Relaxed structures from a DFT study of these cases:
- (2,4-dimethylpentadienyl)(ethylcyclopentadienyl)ruthenium adsorbed on a full inhibitor layer of aniline (bound by aniline → C6H6N* + ½ H2; 1.9 per nm²) on bare Ru(0001)
- the reaction Ru(EtCp)(dmpd) → C14H19Ru* + H* (by C-H scission; Ru(EtCp)(dmpd) = (2,4-dimethylpentadienyl)(ethylcyclopentadienyl)ruthenium) at a full inhibitor layer of aniline (bound by aniline → C6H6N* + ½ H2; 1.9 per nm²) on bare Ru(0001)
- the reaction [C6H5N]H* + Ru(EtCp)(dmpd) → [C6H5N]Ru(EtCp)* + Hdmpd (Ru(EtCp)(dmpd) = (2,4-dimethylpentadienyl)(ethylcyclopentadienyl)ruthenium) at a full inhibitor layer of aniline (bound by aniline → C6H6N* + ½ H2; 1.9 per nm²) on bare Ru(0001)
- (2,4-dimethylpentadienyl)(ethylcyclopentadienyl)ruthenium adsorbed on a full inhibitor layer of aniline (bound by aniline → C6H6N* + ½ H2; 1.9 per nm²), less one molecule per cell, on bare Ru(0001)
- the reaction Ru(EtCp)(dmpd) → C14H19Ru* + H* (by C-H scission; Ru(EtCp)(dmpd) = (2,4-dimethylpentadienyl)(ethylcyclopentadienyl)ruthenium) at a full inhibitor layer of aniline (bound by aniline → C6H6N* + ½ H2; 1.9 per nm²), less one molecule per cell, on bare Ru(0001)

They can include metastable forms and reference structures, such as a clean host or a free molecule. Learned potentials proposed many of the starting structures, and made any amorphous part.

A slab (C25H26N3Ru101), relaxed in r2SCAN+rVV10 with the first 50 atoms held:
155
Lattice="13.485 0 0 -6.7425 11.6784 0 0 0 30" pbc="T T F"
Ru 0 1.557 6
Ru 2.697 1.557 6
Ru 5.394 1.557 6
Ru 8.091 1.557 6
Ru 10.788 1.557 6
Ru -1.349 3.893 6
Ru 1.348 3.893 6
Ru 4.045 3.893 6
Ru 6.742 3.893 6
Ru 9.439 3.893 6
Ru -2.697 6.229 6
Ru 0 6.229 6
Ru 2.697 6.229 6
Ru 5.394 6.229 6
Ru 8.091 6.229 6
Ru -4.046 8.564 6
Ru -1.349 8.564 6
Ru 1.348 8.564 6
Ru 4.045 8.564 6
Ru 6.742 8.564 6
Ru -5.394 10.9 6
Ru -2.697 10.9 6
Ru 0 10.9 6
Ru 2.697 10.9 6
Ru 5.394 10.9 6
Ru 1.348 0.779 8.126
Ru 4.045 0.779 8.126
Ru 6.742 0.779 8.126
Ru 9.439 0.779 8.126
Ru 12.136 0.779 8.126
Ru 0 3.114 8.126
Ru 2.697 3.114 8.126
Ru 5.394 3.114 8.126
Ru 8.091 3.114 8.126
Ru 10.788 3.114 8.126
Ru -1.349 5.45 8.126
Ru 1.348 5.45 8.126
Ru 4.045 5.45 8.126
Ru 6.742 5.45 8.126
Ru 9.439 5.45 8.126
Ru -2.697 7.786 8.126
Ru 0 7.786 8.126
Ru 2.697 7.786 8.126
Ru 5.394 7.786 8.126
Ru 8.091 7.786 8.126
Ru -4.046 10.121 8.126
Ru -1.349 10.121 8.126
Ru 1.348 10.121 8.126
Ru 4.045 10.121 8.126
Ru 6.742 10.121 8.126
Ru 2.689 1.562 10.239
Ru 8.104 1.555 10.242
Ru 10.806 1.561 10.227
Ru -1.346 3.897 10.226
Ru 1.346 3.903 10.248
Ru 9.438 3.895 10.244
Ru 5.396 6.227 10.226
Ru -1.35 8.555 10.24
Ru 1.343 8.56 10.245
Ru 4.036 8.564 10.246
Ru 6.744 8.56 10.25
Ru -2.693 10.905 10.222
Ru 2.692 10.909 10.25
Ru 5.406 1.55 10.253
Ru -0.002 1.552 10.252
Ru 4.056 3.892 10.255
Ru 6.747 3.871 10.254
Ru -2.707 6.233 10.261
Ru 0.001 6.218 10.268
Ru 2.699 6.234 10.262
Ru 8.082 6.231 10.273
Ru -4.046 8.559 10.262
Ru -5.39 10.903 10.255
Ru 0.007 10.907 10.279
Ru 5.4 10.903 10.256
Ru 9.446 0.749 12.318
Ru 12.149 0.726 12.296
Ru 1.344 0.772 12.306
Ru 4.023 0.831 12.312
Ru 0.034 3.084 12.329
Ru 2.7 3.122 12.268
Ru 5.41 3.109 12.302
Ru 8.113 3.092 12.286
Ru 10.783 3.1 12.318
Ru 4.05 5.437 12.32
Ru 6.779 5.388 12.34
Ru 9.442 5.443 12.293
Ru -1.37 5.497 12.338
Ru -2.686 7.79 12.291
Ru 0.029 7.814 12.278
Ru 2.656 7.838 12.293
Ru 5.386 7.819 12.32
Ru -4.06 10.114 12.328
Ru -1.347 10.093 12.316
Ru 1.396 10.105 12.338
Ru 4.05 10.155 12.288
Ru 6.717 10.154 12.283
Ru 1.366 5.481 12.358
Ru 8.101 7.781 12.351
Ru 6.788 0.788 12.463
C 5.242 0.021 14.431
C 2.753 0.087 14.393
N 6.415 0.703 14.424
C -1.105 2.574 14.409
C -2.446 4.634 14.447
C 5.575 4.765 14.43
C 4.317 6.878 14.429
C 6.807 6.931 14.442
Ru 8.268 0.087 14.542
C 4.008 0.784 14.456
C 11.087 3.203 14.461
C 0.107 3.332 14.46
C 0.041 4.782 14.452
C -1.255 5.43 14.494
C 4.314 5.448 14.474
N 1.211 5.472 14.506
C 6.813 5.486 14.49
C 5.539 7.637 14.45
N 7.956 7.663 14.491
C -2.839 9.596 14.453
C -1.552 10.245 14.458
C -4.056 10.336 14.487
H 1.847 0.644 14.652
H 12.448 1.516 14.66
H 5.602 3.707 14.701
H 10.098 5.109 14.728
H 1.019 6.451 14.722
H 8.73 7.049 14.748
H 3.396 7.386 14.716
H -2.882 8.545 14.741
H 10.239 2.646 14.842
H 3.427 4.95 14.849
H -4.958 9.844 14.83
H 3.736 9.8 14.809
H 4.051 1.788 14.865
H 1.008 2.896 14.88
H 7.695 4.994 14.887
H -1.301 6.439 14.896
H 5.554 8.625 14.897
H -0.696 9.731 14.878
C 3.081 10.428 15.398
H 10.995 0.626 15.644
H 1.304 9.102 15.746
C 10.096 0.067 15.838
H 7.81 2.901 15.758
C 1.784 10.057 15.897
C 8.992 0.527 16.631
C 1.3 11.144 16.677
C 7.724 2.717 16.833
H 6.769 2.212 16.988
H 9.833 2.395 17.159
H 0.332 11.189 17.155
C 8.894 1.857 17.311
H 7.701 3.673 17.36
H 8.805 1.689 18.39

A slab (C26H32N2Ru101), relaxed in r2SCAN+rVV10 with the first 50 atoms held:
161
Lattice="13.485 0 0 -6.7425 11.6784 0 0 0 27.5" pbc="T T F"
Ru 0 1.557 6
Ru 2.697 1.557 6
Ru 5.394 1.557 6
Ru 8.091 1.557 6
Ru 10.788 1.557 6
Ru -1.349 3.893 6
Ru 1.348 3.893 6
Ru 4.045 3.893 6
Ru 6.742 3.893 6
Ru 9.439 3.893 6
Ru -2.697 6.229 6
Ru 0 6.229 6
Ru 2.697 6.229 6
Ru 5.394 6.229 6
Ru 8.091 6.229 6
Ru -4.046 8.564 6
Ru -1.349 8.564 6
Ru 1.348 8.564 6
Ru 4.045 8.564 6
Ru 6.742 8.564 6
Ru -5.394 10.9 6
Ru -2.697 10.9 6
Ru 0 10.9 6
Ru 2.697 10.9 6
Ru 5.394 10.9 6
Ru 1.348 0.779 8.126
Ru 4.045 0.779 8.126
Ru 6.742 0.779 8.126
Ru 9.439 0.779 8.126
Ru 12.136 0.779 8.126
Ru 0 3.114 8.126
Ru 2.697 3.114 8.126
Ru 5.394 3.114 8.126
Ru 8.091 3.114 8.126
Ru 10.788 3.114 8.126
Ru -1.349 5.45 8.126
Ru 1.348 5.45 8.126
Ru 4.045 5.45 8.126
Ru 6.742 5.45 8.126
Ru 9.439 5.45 8.126
Ru -2.697 7.786 8.126
Ru 0 7.786 8.126
Ru 2.697 7.786 8.126
Ru 5.394 7.786 8.126
Ru 8.091 7.786 8.126
Ru -4.046 10.121 8.126
Ru -1.349 10.121 8.126
Ru 1.348 10.121 8.126
Ru 4.045 10.121 8.126
Ru 6.742 10.121 8.126
Ru 2.688 1.563 10.241
Ru 1.351 3.897 10.247
Ru 4.052 3.891 10.249
Ru 9.444 3.901 10.248
Ru 2.701 6.233 10.25
Ru 5.39 6.229 10.226
Ru -1.347 8.558 10.248
Ru 4.043 8.565 10.247
Ru 6.745 8.56 10.249
Ru -2.698 10.898 10.226
Ru 5.398 10.904 10.247
Ru 8.093 1.547 10.262
Ru -0.006 1.56 10.263
Ru 5.398 1.551 10.259
Ru 10.794 1.561 10.251
Ru -1.342 3.893 10.257
Ru 6.744 3.883 10.257
Ru -2.694 6.229 10.255
Ru 0.006 6.227 10.261
Ru 8.089 6.234 10.262
Ru -4.044 8.564 10.264
Ru 1.351 8.568 10.258
Ru -5.391 10.902 10.251
Ru -0.001 10.904 10.26
Ru 2.702 10.904 10.262
Ru 12.173 0.746 12.298
Ru 1.316 0.809 12.31
Ru 4.024 0.831 12.307
Ru 6.749 0.787 12.349
Ru 9.488 0.755 12.333
Ru 0.043 3.122 12.299
Ru 2.653 3.138 12.28
Ru 5.398 3.113 12.294
Ru 8.109 3.108 12.292
Ru 10.813 3.147 12.337
Ru 1.325 5.445 12.297
Ru 4.026 5.435 12.342
Ru 6.773 5.413 12.317
Ru -1.326 5.478 12.301
Ru 9.481 5.471 12.278
Ru -2.663 7.729 12.304
Ru 0.034 7.757 12.299
Ru 2.657 7.819 12.313
Ru 5.39 7.821 12.322
Ru -4.057 10.127 12.324
Ru -1.321 10.087 12.335
Ru 1.385 10.08 12.289
Ru 4.056 10.125 12.283
Ru 6.716 10.156 12.285
Ru 8.108 7.788 12.359
C 9.422 2.322 14.308
H 8.364 2.663 14.341
C 2.882 0.029 14.394
C 5.374 0.061 14.434
C 4.111 0.771 14.438
C 5.483 4.806 14.43
C 6.785 6.939 14.444
C 4.29 6.957 14.439
N 6.527 0.794 14.482
C 4.246 5.527 14.499
C 6.747 5.49 14.465
N 7.952 7.641 14.498
C 5.535 7.675 14.457
C -2.626 9.586 14.453
C -3.879 10.277 14.476
C -1.375 10.287 14.487
H 9.158 0.077 14.712
H 1.963 0.563 14.653
C 9.794 0.95 14.683
H 0.115 2.73 14.74
C 10.559 3.176 14.677
H 5.482 3.747 14.699
H 8.72 7.009 14.732
H 3.387 7.503 14.715
H -2.623 8.53 14.724
H 7.277 0.203 14.835
H 4.112 1.775 14.849
H 10.509 4.252 14.776
H 7.62 4.967 14.845
H -4.755 9.754 14.842
H 3.364 5.038 14.897
H 5.565 8.679 14.867
H -0.498 9.788 14.889
C 11.133 0.998 15.231
C 11.594 2.347 15.255
H -0.787 4.942 15.388
H 11.708 0.131 15.524
C -0.529 2.807 15.642
C -0.466 4.235 16.159
H -0.106 2.1 16.362
H 0.558 4.5 16.427
Ru 9.811 2.102 16.559
H 7.261 3.393 16.677
H 8.521 5.382 16.79
H -1.101 4.365 17.039
C 7.921 2.847 17.347
H 10.119 5.427 17.561
C 9.087 5.087 17.674
H 7.415 2.072 17.902
C 8.996 3.601 17.898
H 3.091 11.303 17.876
C 9.439 0.622 18.058
H 12.087 0.269 18.35
H 8.415 0.62 18.405
C 10.392 1.569 18.545
C 10.106 2.969 18.536
H 8.647 5.618 18.524
H -0.973 1.935 18.781
H 10.923 3.623 18.83
C 11.78 1.14 18.931
H 11.802 0.85 19.986

A slab (C26H32N2Ru101), relaxed in r2SCAN+rVV10 with the first 50 atoms held:
161
Lattice="13.485 0 0 -6.7425 11.6784 0 0 0 27.5" pbc="T T F"
Ru 0 1.557 6
Ru 2.697 1.557 6
Ru 5.394 1.557 6
Ru 8.091 1.557 6
Ru 10.788 1.557 6
Ru -1.349 3.893 6
Ru 1.348 3.893 6
Ru 4.045 3.893 6
Ru 6.742 3.893 6
Ru 9.439 3.893 6
Ru -2.697 6.229 6
Ru 0 6.229 6
Ru 2.697 6.229 6
Ru 5.394 6.229 6
Ru 8.091 6.229 6
Ru -4.046 8.564 6
Ru -1.349 8.564 6
Ru 1.348 8.564 6
Ru 4.045 8.564 6
Ru 6.742 8.564 6
Ru -5.394 10.9 6
Ru -2.697 10.9 6
Ru 0 10.9 6
Ru 2.697 10.9 6
Ru 5.394 10.9 6
Ru 1.348 0.779 8.126
Ru 4.045 0.779 8.126
Ru 6.742 0.779 8.126
Ru 9.439 0.779 8.126
Ru 12.136 0.779 8.126
Ru 0 3.114 8.126
Ru 2.697 3.114 8.126
Ru 5.394 3.114 8.126
Ru 8.091 3.114 8.126
Ru 10.788 3.114 8.126
Ru -1.349 5.45 8.126
Ru 1.348 5.45 8.126
Ru 4.045 5.45 8.126
Ru 6.742 5.45 8.126
Ru 9.439 5.45 8.126
Ru -2.697 7.786 8.126
Ru 0 7.786 8.126
Ru 2.697 7.786 8.126
Ru 5.394 7.786 8.126
Ru 8.091 7.786 8.126
Ru -4.046 10.121 8.126
Ru -1.349 10.121 8.126
Ru 1.348 10.121 8.126
Ru 4.045 10.121 8.126
Ru 6.742 10.121 8.126
Ru 2.69 1.562 10.245
Ru -1.347 3.893 10.249
Ru 1.349 3.897 10.245
Ru 4.049 3.891 10.242
Ru 6.745 3.885 10.243
Ru 9.438 3.887 10.248
Ru 5.391 6.226 10.229
Ru -1.347 8.552 10.244
Ru 4.042 8.564 10.24
Ru -2.697 10.902 10.226
Ru 5.395 1.549 10.262
Ru -0.004 1.563 10.257
Ru 8.096 1.553 10.25
Ru 10.797 1.552 10.258
Ru -2.694 6.236 10.262
Ru 0.008 6.224 10.265
Ru 2.701 6.231 10.253
Ru 8.085 6.234 10.272
Ru -4.045 8.558 10.262
Ru 1.347 8.565 10.259
Ru 6.746 8.561 10.253
Ru -5.393 10.902 10.254
Ru -0.001 10.903 10.264
Ru 2.699 10.907 10.257
Ru 5.401 10.902 10.254
Ru 12.152 0.744 12.301
Ru 1.308 0.817 12.311
Ru 4.026 0.831 12.322
Ru 9.458 0.753 12.291
Ru 0.042 3.103 12.292
Ru 2.649 3.137 12.281
Ru 5.404 3.114 12.29
Ru 8.089 3.086 12.271
Ru 10.798 3.086 12.328
Ru 1.349 5.441 12.292
Ru 4.027 5.431 12.346
Ru 6.769 5.416 12.323
Ru 9.464 5.429 12.313
Ru -1.314 5.465 12.335
Ru -2.668 7.783 12.294
Ru 0.044 7.768 12.292
Ru 2.659 7.818 12.312
Ru 5.379 7.83 12.318
Ru -4.05 10.131 12.317
Ru -1.318 10.081 12.334
Ru 1.398 10.099 12.292
Ru 4.04 10.163 12.294
Ru 6.721 10.158 12.29
Ru 6.777 0.796 12.361
Ru 8.105 7.792 12.363
C 10.614 4.689 14.246
H 9.61 5.21 14.25
C 2.954 0.056 14.418
C 5.441 4.872 14.445
C 4.269 7.034 14.422
C 6.76 6.994 14.445
C -2.603 9.587 14.436
C 5.451 0.03 14.45
N 6.614 0.74 14.504
C 4.199 0.767 14.456
C 6.711 5.545 14.468
C 4.212 5.601 14.498
C 5.519 7.741 14.453
N 7.933 7.688 14.507
C -3.844 10.304 14.469
C -1.334 10.257 14.486
H 2.049 0.607 14.683
H 9.938 2.549 14.687
C 10.731 3.287 14.694
H 5.433 3.816 14.723
H 3.37 7.592 14.692
H -2.633 8.53 14.708
H 7.388 0.123 14.756
C -1.677 5.367 14.764
H -1.523 6.436 14.785
H 8.686 7.049 14.768
H -4.728 9.798 14.84
H 4.226 1.77 14.867
H 7.568 5.017 14.875
H 3.328 5.127 14.906
H 5.554 8.749 14.852
H -0.468 9.733 14.879
H 0.9 6.632 15.126
H 1.238 4.201 15.21
C -1.487 3.145 15.367
C -0.834 4.4 15.413
H -1.083 2.213 15.735
C 0.543 4.654 15.936
C 0.883 6.129 16.1
H 7.898 2.537 16.342
Ru 10.718 4.489 16.554
H 1.868 6.252 16.555
H 7.005 4.02 16.708
H 0.156 6.643 16.733
H -4.012 7.799 16.847
H 0.672 4.11 16.875
C 7.688 3.278 17.118
H -2.273 7.847 17.205
H 8.192 5.872 17.306
C -3.25 7.541 17.585
H 9.954 2.031 17.67
C 8.946 3.899 17.664
C 9.043 5.323 17.703
H 7.168 2.751 17.923
C -3.248 6.076 17.927
C 10.058 3.064 17.999
H -1.152 6.024 18.299
C -2.054 5.421 18.355
H -3.442 8.133 18.485
H 10.583 3.155 18.939
H -2.057 4.744 19.198

A slab (C26H32N2Ru101), relaxed in r2SCAN+rVV10 with the first 50 atoms held:
161
Lattice="13.485 0 0 -6.7425 11.6784 0 0 0 27.5" pbc="T T F"
Ru 0 1.557 6
Ru 2.697 1.557 6
Ru 5.394 1.557 6
Ru 8.091 1.557 6
Ru 10.788 1.557 6
Ru -1.349 3.893 6
Ru 1.348 3.893 6
Ru 4.045 3.893 6
Ru 6.742 3.893 6
Ru 9.439 3.893 6
Ru -2.697 6.229 6
Ru 0 6.229 6
Ru 2.697 6.229 6
Ru 5.394 6.229 6
Ru 8.091 6.229 6
Ru -4.046 8.564 6
Ru -1.349 8.564 6
Ru 1.348 8.564 6
Ru 4.045 8.564 6
Ru 6.742 8.564 6
Ru -5.394 10.9 6
Ru -2.697 10.9 6
Ru 0 10.9 6
Ru 2.697 10.9 6
Ru 5.394 10.9 6
Ru 1.348 0.779 8.126
Ru 4.045 0.779 8.126
Ru 6.742 0.779 8.126
Ru 9.439 0.779 8.126
Ru 12.136 0.779 8.126
Ru 0 3.114 8.126
Ru 2.697 3.114 8.126
Ru 5.394 3.114 8.126
Ru 8.091 3.114 8.126
Ru 10.788 3.114 8.126
Ru -1.349 5.45 8.126
Ru 1.348 5.45 8.126
Ru 4.045 5.45 8.126
Ru 6.742 5.45 8.126
Ru 9.439 5.45 8.126
Ru -2.697 7.786 8.126
Ru 0 7.786 8.126
Ru 2.697 7.786 8.126
Ru 5.394 7.786 8.126
Ru 8.091 7.786 8.126
Ru -4.046 10.121 8.126
Ru -1.349 10.121 8.126
Ru 1.348 10.121 8.126
Ru 4.045 10.121 8.126
Ru 6.742 10.121 8.126
Ru 2.691 1.564 10.244
Ru 1.359 3.898 10.247
Ru 6.745 3.883 10.246
Ru 9.433 3.903 10.222
Ru 0.012 6.222 10.248
Ru 5.392 6.227 10.226
Ru -1.344 8.559 10.246
Ru 4.043 8.566 10.243
Ru -5.392 10.904 10.249
Ru -2.692 10.902 10.228
Ru -0.002 1.564 10.269
Ru 5.397 1.55 10.263
Ru 8.1 1.555 10.258
Ru 10.793 1.565 10.253
Ru -1.353 3.887 10.252
Ru 4.055 3.888 10.252
Ru -2.698 6.223 10.27
Ru 2.698 6.233 10.251
Ru 8.082 6.238 10.26
Ru -4.042 8.564 10.261
Ru 1.348 8.567 10.254
Ru 6.749 8.559 10.254
Ru -0.001 10.903 10.259
Ru 2.707 10.906 10.252
Ru 5.403 10.895 10.252
Ru 1.354 0.794 12.292
Ru 4.036 0.829 12.328
Ru 6.782 0.794 12.35
Ru 9.433 0.757 12.291
Ru 12.163 0.75 12.33
Ru 0.043 3.12 12.339
Ru 2.679 3.134 12.277
Ru 5.408 3.116 12.297
Ru 8.15 3.093 12.278
Ru 4.031 5.436 12.338
Ru 6.783 5.4 12.342
Ru 9.473 5.439 12.298
Ru -1.328 5.512 12.307
Ru 1.344 5.458 12.292
Ru 0.035 7.742 12.294
Ru -2.658 7.752 12.301
Ru 2.654 7.817 12.308
Ru 5.39 7.824 12.318
Ru -4.045 10.132 12.32
Ru -1.31 10.079 12.341
Ru 1.405 10.107 12.288
Ru 4.034 10.133 12.284
Ru 6.738 10.134 12.282
Ru 10.802 3.062 12.424
Ru 8.116 7.79 12.354
H -2.7 4.675 13.355
C 11.912 2.4 14.033
C 3.005 0.02 14.424
C 5.502 0.04 14.447
C 5.565 4.816 14.426
C 4.317 6.94 14.435
C 6.808 6.976 14.442
C -2.509 9.571 14.434
C 4.237 0.752 14.458
N 6.645 0.78 14.489
C 4.304 5.508 14.483
C 6.807 5.528 14.489
C 5.543 7.688 14.45
N 7.961 7.7 14.489
C -3.766 10.266 14.468
C -1.255 10.265 14.49
H 11.299 0.269 14.632
H -0.432 4.275 14.606
H 2.093 0.551 14.698
C 12.029 1.068 14.684
C -0.497 3.194 14.659
H 5.589 3.758 14.702
H 8.734 7.086 14.748
H 3.402 7.464 14.714
H -2.51 8.511 14.701
H 7.44 0.201 14.76
H 4.253 1.755 14.871
H 3.444 5.002 14.906
H 7.683 5.034 14.895
H 5.55 8.689 14.87
H -4.635 9.746 14.857
H -0.378 9.757 14.878
H 9.197 3.623 15.183
H -3.029 5.651 15.357
C -0.376 1.117 15.648
C 0.209 2.409 15.634
H 2.289 2.699 15.724
H 1.3 4.982 15.877
Ru 11.525 2.496 16.244
C 9.51 3.274 16.166
H -0.052 0.286 16.263
C 1.42 2.87 16.377
C -2.964 5.595 16.447
H 8.801 2.607 16.636
H -1.997 6.002 16.75
C 1.382 4.345 16.762
C 10.325 4.176 16.91
H 9.735 6.234 16.865
H 1.57 2.242 17.26
H 2.29 4.632 17.295
H 0.521 4.554 17.4
H 9.529 1.316 17.726
C 10.609 1.301 17.77
H 11.018 0.307 17.934
C 11.118 3.724 18.009
C 11.348 2.364 18.376
H -1.698 4.459 18.449
H -0.521 1.119 19.04
C -0.988 2.07 19.301
H -0.226 2.852 19.274
H 12.137 1.982 20.331
